Relaxed surfaces of La5Zn2O2 (Ima2)

Miller indices refer to the conventional cell with roughly a = 18.7 Å, b = 7.0 Å, c = 7.2 Å. A slab's termination, or an adsorbate's site, needn't be the most stable one. Unless it was free, the lattice is the bulk crystal's, which may come from another functional.

A (112) slab (40 La, 16 O and 16 Zn atoms), relaxed in r2SCAN+rVV10 with the first 29 atoms held:
72
Lattice="10.5699 0 0 -3.5294 13.9889 0 0 0 28.1612" pbc="T T F"
La 5.517 5.969 11.618
O 6.982 4.214 11.724
La 2.149 4.188 11.915
La 5.637 11.101 11.871
Zn 1.855 10.089 12.22
La 9.189 4.122 12.327
La 2.639 0.593 12.509
O 0.572 2.299 12.565
La -1.354 9.004 12.642
La 5.865 2.435 12.876
Zn 6.198 8.367 13.243
La 2.781 12.734 13.218
La 9.562 0.457 13.347
La 2.48 7.37 13.302
O 4.711 0.365 13.456
Zn -0.372 6.354 14.015
O 5.232 12.166 14.146
Zn 3.665 3.858 14.611
La -2.772 11.714 14.781
O -1.307 9.959 14.887
La 0.877 2.857 15.034
La 4.43 9.933 15.079
Zn 7.665 1.845 15.383
La 0.899 9.867 15.49
La 4.92 6.338 15.672
O 2.852 8.044 15.728
La 4.456 0.761 15.805
La 8.146 8.18 16.039
Zn 1.438 0.123 16.406
O 1.056 0.307 8.347
La 3.324 0.295 8.591
Zn 5.937 6.262 8.656
La 7.022 12.369 8.667
O 1.216 12.524 8.72
La 3.154 5.246 8.791
Zn -0.431 4.442 9.304
La 3.376 12.318 9.252
La 7.015 3.365 9.435
La 7.289 8.863 9.416
O 5.297 10.56 9.477
La 0.042 10.792 9.774
La 0.215 1.691 10.044
La 3.708 8.708 10.022
Zn 4.04 2.689 10.242
La 0.47 7.044 10.224
O -1.146 8.677 10.173
Zn 7.901 0.628 10.873
O 2.929 6.421 10.929
Zn -2.163 12.115 11.424
La 4.702 13.076 16.415
La 1.334 6.154 16.453
La 8.593 4.499 16.652
O 6.935 6.2 16.848
O 0.533 3.849 17.357
Zn 1.94 11.98 17.402
Zn 5.929 9.719 17.685
La 3.034 3.255 17.819
O 4.567 1.556 18.174
La 3.144 8.657 18.199
La -0.311 1.62 18.321
Zn -0.695 7.257 18.334
La 6.792 1.545 18.654
La 7.311 12.055 18.735
O 5.164 13.681 18.803
Zn 3.617 5.873 18.859
La 6.679 6.786 19.035
La 0.074 9.997 19.235
La -0.005 13.693 19.247
La 0.492 4.879 19.583
Zn 8.188 4.035 19.654
O -1.214 11.765 19.654
La 3.81 12.069 19.764

A (710) slab (50 La, 20 O and 20 Zn atoms), relaxed in r2SCAN+rVV10 with the first 33 atoms held:
90
Lattice="7.2396 0 0 -3.6198 26.0224 0 0 0 28.7403" pbc="T T F"
Zn 1.851 2.694 12.064
La 5.112 1.701 12.244
O 1.689 21.355 12.449
Zn -1.768 14.123 12.785
La 3.521 8.302 12.938
La -0.099 8.394 12.903
La -2.127 25.897 12.943
O 1.661 6.569 13.129
La 3.521 4.836 13.32
La 1.493 13.263 13.314
La -0.099 4.744 13.355
Zn 1.851 25.037 13.472
O -1.93 17.805 13.809
La 5.112 11.437 14.014
Zn 1.851 10.443 14.194
La 0.073 16.578 14.278
O 5.28 3.327 14.37
La 3.693 16.098 14.462
Zn -1.768 22.232 14.546
La 1.493 21.239 14.727
O 1.689 14.871 14.932
Zn 5.471 7.638 15.268
La 3.521 1.817 15.421
La -0.099 1.909 15.385
La -2.127 19.412 15.426
O 1.661 0.084 15.611
La 1.493 6.779 15.797
La 3.521 24.282 15.837
La -0.099 24.374 15.802
Zn 1.851 18.553 15.955
O 5.309 11.32 16.291
La 5.112 4.952 16.496
Zn 1.851 3.959 16.676
La 0.241 21.32 7.861
La 3.619 20.514 7.995
La -0.794 17.922 8.233
O 1.418 19.179 8.296
La 2.824 17.217 8.516
O 1.879 4.566 8.982
La 1.514 25.825 8.999
La -2.203 24.434 9.146
La 3.934 3.724 9.333
Zn 2.23 22.875 9.292
O -2.152 16.409 9.439
La 0.358 2.885 9.464
O 5.445 1.91 9.819
La 5.235 8.455 9.751
Zn 1.428 9.096 10.016
Zn 2.525 1.005 10.184
Zn -1.568 20.607 10.171
La -0.013 14.982 10.284
La 1.5 6.204 10.509
La 3.621 14.575 10.452
La 3.31 11.213 10.804
La -0.318 11.417 10.818
O 1.602 13.031 10.798
La 1.366 19.645 10.915
Zn 5.473 5.806 11.013
O -2 24.09 11.347
La -2.267 17.948 11.527
Zn 1.969 16.763 11.688
La 0.173 23.146 11.726
O 5.23 9.829 11.842
La 3.783 22.39 12.016
La 0.147 10.194 16.64
La 3.784 9.476 16.927
Zn -1.685 15.676 16.915
O 1.612 22.822 16.911
La 1.488 14.604 17.247
O 1.62 8.528 17.381
Zn 5.463 0.822 17.728
La 5.038 12.835 17.934
O -2.011 19.589 17.942
La 3.292 21.204 17.925
La -0.297 21.368 17.929
La 1.511 0.469 18.237
La -0.006 17.853 18.223
La 3.636 17.547 18.346
Zn 2.575 5.711 18.578
Zn 2.043 11.714 18.574
Zn -2.135 23.559 18.632
O 1.719 16.414 18.661
O 5.525 4.75 18.951
La 1.606 24.177 18.976
La 0.425 3.814 19.29
La 3.985 2.963 19.407
Zn -1.208 9.982 19.417
La 5.295 6.971 19.453
La 1.585 8.408 19.58
O 1.93 2.108 19.754

A (110) slab (20 La, 8 O and 8 Zn atoms), relaxed in r2SCAN+rVV10 with the first 13 atoms held:
36
Lattice="7.2396 0 0 -3.6198 9.9308 0 0 0 28.4636" pbc="T T F"
O 5.309 1.989 12.544
La 3.521 6.5 12.499
La -0.099 6.466 12.591
La 1.493 9.643 12.68
Zn 1.851 4.142 13.274
La 5.112 3.62 14.138
O -1.959 6.29 14.325
La -2.127 8.959 14.512
Zn 1.851 8.438 15.377
La 1.493 2.936 15.971
O 1.689 0.66 16.106
La -0.099 6.114 16.06
La 3.521 6.079 16.152
La 1.514 1.417 7.953
O -1.908 9.196 8.143
Zn 5.572 1.072 8.94
La -0.072 8.582 9.43
O 1.722 3.114 9.494
La 3.604 8.419 9.53
La 1.424 5.386 9.645
Zn -1.834 5.456 10.247
La 3.717 2.69 10.829
O 1.667 7.474 11.079
La 0.121 2.378 11.326
Zn -1.758 9.678 11.662
La 3.904 0.399 17.099
Zn 5.402 3.119 17.156
O 1.636 5.155 17.559
La -3.301 9.783 17.913
Zn -1.827 6.988 18.489
La 1.293 7.358 18.938
O 1.801 9.642 19.011
La 3.522 4.475 19.138
La 0.119 4.066 19.244
Zn 2.107 1.765 19.534
La 5.026 1.404 20.385

A (411) slab (30 La, 12 O and 12 Zn atoms), relaxed in r2SCAN+rVV10 with the first 21 atoms held:
54
Lattice="10.0311 0 0 4.597 13.6753 0 0 0 26.2599" pbc="T T F"
La 4.005 3.226 11.229
La 8.851 6.019 11.483
La 12.778 8.935 11.621
La 8.374 13.134 11.827
La 7.971 2.424 11.974
La 5.902 10.645 12.933
O 8.752 4.232 13.141
Zn 6.305 7.568 13.144
Zn 1.498 0.804 13.223
O 8.408 10.997 13.209
O 13.423 10.997 13.209
O 3.508 4.057 13.304
La 11.107 3.91 13.44
Zn 10.996 7.32 13.374
Zn 6.19 0.556 13.453
La 10.918 11.245 13.581
La 4.005 6.064 14.286
La 8.583 8.86 14.59
La 13.827 13.229 14.639
La 4.045 2.346 14.892
La 7.971 5.262 15.03
La 8.716 6.315 8.067
La 8.719 2.376 8.324
La 2.434 5.9 8.929
La 5.863 0.707 9.31
Zn 6.597 4.287 9.564
O 8.173 7.704 9.624
O 8.345 0.91 9.991
O 3.721 1.18 10.039
Zn 10.504 3.983 9.994
O 3.461 7.499 9.956
La 1.302 1.097 10.09
Zn 6.02 11.244 10.103
La 5.77 7.4 10.173
Zn 10.806 11.489 10.269
La 8.762 9.585 10.954
La 13.333 12.527 11.13
La 3.472 9.459 15.338
La 7.771 12.403 15.31
O 8.558 7.21 16.394
Zn 1.664 4.034 16.511
La 10.904 7.065 16.468
O 3.904 7.204 16.472
Zn 5.792 10.711 16.537
O 3.804 0.549 16.649
Zn 10.966 10.827 16.571
La 6.222 0.31 16.666
O 8.616 0.382 16.849
Zn 6.168 3.573 16.897
La 6.309 7.732 16.979
La 9.214 2.544 17.419
La 3.891 5.363 17.882
La 13.893 12.286 18.114
La 2.572 1.468 18.186

A (211) slab (30 La, 12 O and 12 Zn atoms), relaxed in r2SCAN+rVV10 with the first 20 atoms held:
54
Lattice="10.0311 0 0 -0.2093 10.5678 0 0 0 28.464" pbc="T T F"
La 9.23 0.841 11.82
Zn 1.498 5.569 12.232
Zn 6.19 5.408 12.529
La 3.165 0.322 12.783
La 3.777 7.258 13.183
O 3.946 2.41 13.306
O 8.733 2.297 13.515
La 8.792 8.035 13.602
La 6.301 2.202 13.692
La 9.23 4.513 13.798
Zn 6.514 9.759 14.489
La 3.165 3.994 14.761
Zn 1.174 9.599 14.787
La 6.321 6.036 15.452
La 9.269 1.189 15.571
O 3.811 6.458 15.599
O 8.827 6.458 15.599
La 1.305 6.814 15.87
La 4.214 9.033 16.232
Zn 6.723 3.192 16.644
Zn 0.949 7.668 8.408
Zn 6.185 8.443 8.38
La 7.172 3.113 8.696
La 8.775 9.932 8.911
O 8.691 4.538 9.124
O 3.213 4.591 9.222
La 3.62 10.127 9.157
La 0.971 4.192 9.323
La 3.884 6.69 9.527
Zn 1.569 1.174 10.102
La 8.135 6.495 10.222
Zn 6.169 1.215 10.647
La 4.034 3.456 11.068
La 1.104 8.386 11.132
O 3.598 8.792 11.195
O 8.636 8.935 11.162
La 6.123 9.05 11.506
Zn 1.495 2.932 17.07
La 8.214 8.557 17.176
La 9.064 4.84 17.517
O 9.174 0.11 17.822
La 3.94 5.682 17.961
La 1.299 10.376 18.081
La 4.513 2 18.18
O 3.795 10.252 18.24
Zn 1.523 7.349 18.923
Zn 6.457 7.035 18.982
La 8.474 1.751 19.204
O 4.106 3.884 19.667
La 1.74 3.802 19.898
O 8.823 4.28 19.913
La 4.219 8.85 19.941
La 6.355 4.32 20.287
La 9.176 6.608 20.475

A (512) slab (50 La, 20 O and 20 Zn atoms), relaxed in r2SCAN+rVV10 with the first 36 atoms held:
90
Lattice="14.4273 0 0 6.2185 13.337 0 0 0 28.7712" pbc="T T F"
La 12.927 2.227 12.127
O 15.906 9.204 12.068
La 8.451 9.202 12.307
La 16.373 6.725 12.438
La 12.339 13.334 12.404
Zn 5.641 7.803 12.453
La 9.24 2.051 12.681
O 9.366 6.984 12.752
Zn 13.585 5.462 12.99
La 8.734 12.899 12.975
O 3.077 4.608 13.283
La 18.151 9.887 13.366
La 11.426 7.398 13.659
Zn 6.902 3.487 13.832
O 11.202 2.191 13.852
La 4.113 2.479 14.23
La 14.507 9.089 14.196
Zn 14.845 1.146 14.369
O 4.675 0.011 14.498
La 7.914 6.371 14.558
La 11.648 0.01 14.738
La 15.536 4.142 14.834
La 11.36 10.869 14.869
Zn 15.056 11.948 14.884
La 4.227 6.196 15.112
O 18.78 11.129 15.183
La 11.93 3.707 15.405
Zn 8.572 9.607 15.421
O 12.492 8.752 15.714
La 6.92 0.695 15.797
La 6.413 11.543 16.09
O 6.189 6.336 16.283
Zn 16.316 7.631 16.263
La 9.494 13.233 16.626
La 13.527 6.623 16.661
Zn 9.832 5.29 16.8
La 10.788 6.651 8.204
La 13.735 1.169 8.861
O 12.681 7.083 9.101
La 9.673 0.684 9.309
La 5.938 7.141 9.291
Zn 8.652 8.498 9.354
Zn 17.063 6.148 9.682
La 9.756 11.527 9.718
La 6.776 2.651 9.846
Zn 10.808 3.535 9.777
La 17.077 9.357 9.843
O 6.634 5.014 9.913
La 13.636 5.067 9.916
O 14.455 2.752 10.148
La 13.624 8.655 10.52
La 5.939 11.111 10.573
Zn 4.088 1.187 10.655
O 8.061 0.748 10.95
La 8.791 5.564 11.012
Zn 18.014 12.88 11.13
La 2.027 3.171 11.325
O 8.132 11.409 11.296
La 5.051 4.921 11.81
La 15.31 11.669 11.817
Zn 11.606 10.314 11.943
O 14.065 4.153 17.026
La 17.387 10.391 16.951
La 6.697 4.181 17.066
Zn 3.784 2.912 17.151
La 14.743 1.787 17.277
La 10.548 8.31 17.294
La 13.667 10.365 17.464
O 7.34 1.839 17.764
La 6.768 7.95 17.811
Zn 11.886 0.578 17.861
O 7.477 12.619 18.018
La 16.404 4.833 18.428
Zn 11.317 11.855 18.387
La 9.469 2.416 18.687
O 15.627 10.509 18.788
O 8.842 8.311 19.041
La 12.63 4.139 19.137
La 5.66 1.505 19.246
La 8.605 10.64 19.156
Zn 12.734 7.341 19.402
Zn 4.828 9.982 19.444
La 15.807 8.196 19.487
La 20.301 12.851 19.627
O 10.52 4.068 19.908
Zn 6.588 4.663 19.926
La 9.402 6.076 19.893
O 17.148 6.349 19.999
La 16.607 12.006 20.025
La 4.679 7.005 20.626

A (611) slab (40 La, 16 O and 16 Zn atoms), relaxed in r2SCAN+rVV10 with the first 28 atoms held:
72
Lattice="10.0311 0 0 -0.6279 17.6798 0 0 0 25.9922" pbc="T T F"
La 6.321 1.496 11.062
La 2.956 7.034 11.173
O 3.811 1.788 11.401
O 8.827 1.788 11.401
La 3.835 10.655 11.384
La 3.796 14.42 11.506
La 1.305 1.961 11.813
Zn 6.514 5.203 12.086
La 7.762 13.49 12.082
Zn 1.174 4.915 12.264
La 8.374 17.106 12.344
O 3.737 8.582 12.667
O 8.524 8.38 12.792
La 6.092 8.209 12.898
La 3.358 17.57 13.094
La 4.214 3.703 13.234
Zn 1.289 11.855 13.313
Zn 5.98 11.568 13.491
La 0.887 14.915 13.7
La 8.181 2.773 13.81
La 9.06 6.394 14.021
O 3.392 15.207 14.038
O 8.408 15.207 14.038
La 9.021 10.159 14.143
La 5.902 15.379 14.45
Zn 1.708 0.942 14.724
La 2.956 9.229 14.719
Zn 6.399 0.654 14.901
La 3.547 7.965 7.677
La 0.843 5.849 8.214
La 4.376 12.187 8.214
Zn 6.51 2.83 8.447
Zn 1.174 2.796 8.742
La 7.737 14.783 8.789
O 3.317 6.035 8.875
La 7.643 11.007 8.958
La 9.185 0.754 9.091
La 6.386 6.238 9.116
O 8.785 6.246 9.057
Zn 1.528 9.52 9.313
La 3.418 0.183 9.458
Zn 5.515 9.06 9.507
La 3.768 3.79 9.659
O 8.592 12.941 9.782
O 3.265 12.692 10.011
La 0.856 12.523 10.278
La 8.792 4.094 10.429
La 9.158 8.096 10.601
Zn 0.671 15.943 10.615
Zn 5.952 16.222 10.723
La 3.564 12.925 15.018
La 1.261 3.981 15.44
O 8.873 4.32 15.427
O 3.606 4.208 15.514
La 8.419 13.282 15.848
Zn 6.726 7.729 15.93
La 8.852 17.087 16.09
Zn 1.119 7.235 16.238
O 3.52 10.86 16.408
La 2.995 16.398 16.375
La 4.203 6.147 16.528
La 5.871 10.701 16.46
O 8.853 10.918 16.537
La 4.49 2.193 16.685
Zn 1.022 14.205 16.812
La 7.692 4.959 17.142
La 1.296 11.196 17.106
Zn 5.664 14.044 17.085
La 8.894 8.838 17.558
O 4.641 0.218 17.831
O 7.917 17.546 17.967
La 5.999 16.893 18.422

A (721) slab (60 La, 24 O and 24 Zn atoms), relaxed in r2SCAN+rVV10 with the first 43 atoms held:
108
Lattice="14.4273 0 0 -1.3798 15.9985 0 0 0 28.9077" pbc="T T F"
O 3.296 11.623 12.057
La 2.925 5.856 12.213
La 10.268 11.513 12.27
La 13.746 5.209 12.523
Zn -0.962 12.691 12.459
O 9.822 13.857 12.476
La 13.242 9.29 12.651
La 2.733 13.941 12.943
La 9.731 7.967 12.983
Zn 5.522 15.02 13.048
O 3.077 0.269 13.07
Zn 13.585 1.164 13.199
La 1.945 2.539 13.283
La 6.044 7.558 13.396
La 5.54 11.639 13.524
O 9.366 2.626 13.681
Zn 5.641 3.492 13.788
La 1.896 10.55 13.899
O 1.479 4.914 14.084
La -0.272 15.146 14.239
La 8.451 4.804 14.296
Zn 11.648 5.983 14.486
O 8.006 7.149 14.502
La 10.55 14.499 14.549
La 11.426 2.582 14.677
La 7.914 1.258 15.009
La 0.917 7.233 14.97
Zn 3.705 8.311 15.075
O -0.119 9.559 15.097
Zn 10.388 10.453 15.226
La 13.176 11.829 15.31
La 4.227 0.849 15.422
La 3.724 4.931 15.551
O 6.169 11.916 15.708
Zn 2.445 12.782 15.814
La 0.08 3.842 15.925
O 12.71 14.204 16.11
La 12.339 8.438 16.265
La 5.255 14.094 16.322
O 6.189 0.44 16.528
Zn 8.452 15.272 16.512
La 8.734 7.79 16.575
La 8.23 11.871 16.703
La 8.671 14.567 7.987
La 6.988 0.217 9.048
La 7.313 11.441 9.093
O 6.737 13.963 9.133
Zn 10.136 12.224 9.205
La 10.434 9.175 9.447
Zn 2.868 14.752 9.568
La 10.817 5.038 9.701
O 14.305 0.149 9.823
Zn 10.573 0.834 9.809
La 6.762 7.587 9.767
O 6.636 2.19 10.241
La 13.424 2.23 10.255
La 4.732 12.778 10.297
Zn 2.496 3.208 10.544
La 1.217 11.801 10.513
O 12.66 4.461 10.633
La 5.761 4.467 10.799
La 11.519 14.623 10.778
La 0.496 15.977 10.789
La 3.902 9.344 11.112
O 4.883 7.016 11.16
Zn 8.468 5.755 11.278
La 7.879 14.399 11.433
La 8.684 2.425 11.477
Zn 1.16 8.164 11.497
O 11.154 9.335 11.519
Zn 7.418 9.956 11.688
La 5.032 1.243 11.832
La 13.461 0.537 16.919
Zn 1.83 1.566 17.045
La 4.841 10.443 17.01
O 12.471 2.895 17.13
Zn 8.545 3.662 17.105
La 1.148 10.209 17.37
La 11.307 5.171 17.472
La 0.368 14.146 17.62
O 4.417 5.215 17.866
Zn 0.691 5.965 17.957
La 3.408 7.359 18.237
O 11.218 7.474 18.194
La 11.262 13.111 18.168
La 10.434 1.738 18.448
Zn 3.639 0.654 18.577
La 6.554 5.315 18.577
O 3.091 9.689 18.576
La 6.765 1.117 18.659
Zn 6.62 8.456 18.672
Zn 13.004 10.653 18.66
La 10.27 9.558 18.955
O 9.233 11.952 18.971
La 2.899 3.618 19.112
Zn 5.579 12.658 19.175
La 13.704 3.366 19.355
La 13.336 7.708 19.542
La 8.032 14.454 19.483
O 8.783 0.598 19.625
Zn 11.31 15.786 19.723
La 3.027 14.055 19.95
La 7.623 10.843 20.228
O 0.692 14.187 20.302
La 1.198 0.407 20.387
O 1.172 2.719 20.362
La 3.516 10.692 20.473
La -0.273 12.306 20.83

A (101) slab (20 La, 8 O and 8 Zn atoms), relaxed in r2SCAN+rVV10 with the first 14 atoms held:
36
Lattice="6.9435 0 0 3.4717 9.9835 0 0 0 28.4488" pbc="T T F"
La 4.23 9.445 11.968
Zn 7.178 9.749 12.234
La 1.687 3.001 12.767
O 3.307 7.573 12.907
La 5.257 2.178 13.087
La 4.23 5.558 13.48
Zn 7.178 5.514 13.882
O 3.472 3.227 14.567
La 8.936 8.299 14.774
La 2.714 0.774 15.341
Zn 6.709 1.078 15.608
La 1.785 4.313 16.141
O 7.109 8.885 16.28
La 5.158 3.49 16.461
La 2.33 5.643 8.231
O 3.194 0.391 8.397
La 6.249 8.189 8.59
La 1.605 1.767 9.208
Zn 3.243 8.398 9.155
O 7.324 6.193 9.283
La 5.082 0.915 9.622
La 6.257 4.349 10.224
Zn 3.324 4.043 10.562
O 6.947 1.956 11.146
La 8.411 7.026 11.433
La 6.231 6.857 16.996
Zn 3.206 6.822 17.324
O 6.903 4.482 17.938
La 8.208 9.73 18.3
La 7.54 1.983 18.734
Zn 3.494 2.584 18.679
La 8.738 5.26 19.506
O 6.673 0.078 19.572
La 5.404 4.577 19.981
La 4.099 8.175 20.14
Zn 7.079 7.523 20.156

A (510) slab (40 La, 16 O and 16 Zn atoms), relaxed in r2SCAN+rVV10 with the first 31 atoms held:
72
Lattice="7.2396 0 0 -3.6198 19.695 0 0 0 28.4138" pbc="T T F"
O 5.309 6.448 11.998
La 1.493 1.88 12.08
Zn -1.768 10.933 12.172
La -0.099 16.606 12.333
La 3.521 16.693 12.286
La 1.493 9.97 12.476
La 0.073 5.29 12.619
O -1.959 14.911 12.74
La 3.693 4.837 12.862
La 5.112 0.156 13.004
La -0.099 13.216 13.148
La 3.521 13.129 13.195
Zn -1.768 18.889 13.308
La 5.112 8.246 13.4
O 1.689 3.679 13.482
Zn 1.851 7.46 14.033
O 1.661 11.851 14.38
Zn 1.851 16.241 14.727
O 5.309 0.328 15.278
La -2.127 15.455 15.361
Zn 5.471 4.813 15.452
La -0.099 10.486 15.613
La 3.521 10.573 15.566
La 1.493 3.85 15.756
La 3.693 18.865 15.899
O 5.28 8.791 16.02
La 0.073 18.412 16.142
La 1.493 13.731 16.285
La -0.099 7.096 16.428
La 3.521 7.009 16.475
Zn -1.768 12.769 16.589
O 5.431 4.328 8.49
La 0.152 3.301 8.872
O -1.707 12.474 8.859
La 3.78 2.88 9.111
La 1.602 16.39 9.136
La 1.481 7.848 9.281
La 0.339 11.703 9.339
Zn -2.236 17.062 9.347
O 1.615 1.309 9.596
La 3.978 10.902 9.553
La 5.133 6.312 9.702
La -0.355 19.236 9.848
La 3.249 19.491 9.832
O 1.862 9.923 10.062
Zn 2.087 5.095 10.208
La -2.124 14.274 10.188
Zn -1.069 9.105 10.485
Zn 1.869 13.935 10.747
O 1.599 17.98 11.032
Zn 5.655 2.642 11.479
La 5.094 2.138 16.637
O -2.008 17.372 16.756
Zn 1.937 1.358 17.433
O 1.615 5.726 17.709
Zn 1.865 9.779 18.012
Zn -1.083 14.61 18.242
La 5.105 9.459 18.57
Zn 2.13 18.689 18.563
O 1.829 13.786 18.704
La -0.328 4.498 18.85
La 3.268 4.255 18.956
La -2.195 17.264 18.995
O 5.186 2.69 19.196
La 3.978 12.862 19.21
Zn 5.024 6.667 19.428
La 0.328 12.022 19.43
La 1.453 15.912 19.397
La 1.596 7.332 19.621
La -0.046 1.334 19.692
La 3.767 0.755 19.767
O -1.733 11.264 19.894

A (312) slab (40 La, 16 O and 16 Zn atoms), relaxed in r2SCAN+rVV10 with the first 26 atoms held:
72
Lattice="10.5699 0 0 -2.082 15.5218 0 0 0 26.9119" pbc="T T F"
O 0.249 13.211 11.405
La 9.146 7.753 11.474
Zn 9.574 0.63 12.078
La 1.204 2.868 12.232
O 6.481 3.201 12.163
La -0.006 11.067 12.443
Zn 3.257 5.576 12.549
La 1.849 14.343 12.588
O 0.041 8.684 12.966
La 6.786 0.865 13.138
La 5.778 8.542 13.098
Zn 7.546 10.946 13.311
La 2.247 8.245 13.39
La 8.549 4.235 13.521
O 4.3 13.915 13.588
La 4.901 3.63 14.118
Zn 3.004 1.167 14.166
La 3.828 11.475 14.158
O 0.05 3.595 14.256
La 6.865 13.659 14.324
Zn 7.293 6.536 14.928
O 4.2 9.107 15.014
La -1.076 8.775 15.083
La 10.366 1.451 15.294
La 1.65 4.727 15.438
Zn 0.977 11.482 15.399
La 6.106 14.611 8.156
La 0.659 8.68 8.286
O 8.997 1.139 8.445
La 7.526 7.055 8.558
La 0.647 1.538 8.795
Zn 5.219 4.94 8.81
O 2.262 7.352 8.802
La 1.549 12.662 9.454
La 1.947 5.207 9.625
Zn -0.908 10.672 9.617
O 6.668 12.988 9.598
La 4.222 8.097 9.769
Zn 3.505 15.261 9.871
La 7.848 2.488 9.999
O 2.164 2.772 9.992
La 6.834 10.516 10.046
Zn 9.498 4.995 10.246
La 4.393 2.435 10.628
O 6.712 7.965 10.641
La 8.66 13.715 10.795
Zn 3.173 10.599 11.207
La 4.993 13.188 11.324
La 6.138 5.547 11.431
La 4.448 6.736 15.798
La 3.577 14.697 15.84
O 8.103 14.566 15.996
Zn 7.478 1.687 16.121
La -0.154 14.147 16.076
La 6.287 9.877 16.427
O 3.93 4.313 16.559
Zn 1.093 7.177 17.016
La 3.441 1.857 17.159
O 8.462 9.401 17.237
La 2.784 9.658 17.15
Zn 4.702 12.372 17.324
La 6.459 4.169 17.415
O 1.777 14.942 17.416
La 6.829 14.68 17.868
La 8.689 6.983 17.975
La -0.897 11.074 18.034
La 10.09 3.204 18.386
O 8.47 4.738 18.407
Zn 5.412 7.346 18.391
La 3.083 5.223 18.619
Zn 1.085 0.233 18.752
La 2.148 13.52 18.966
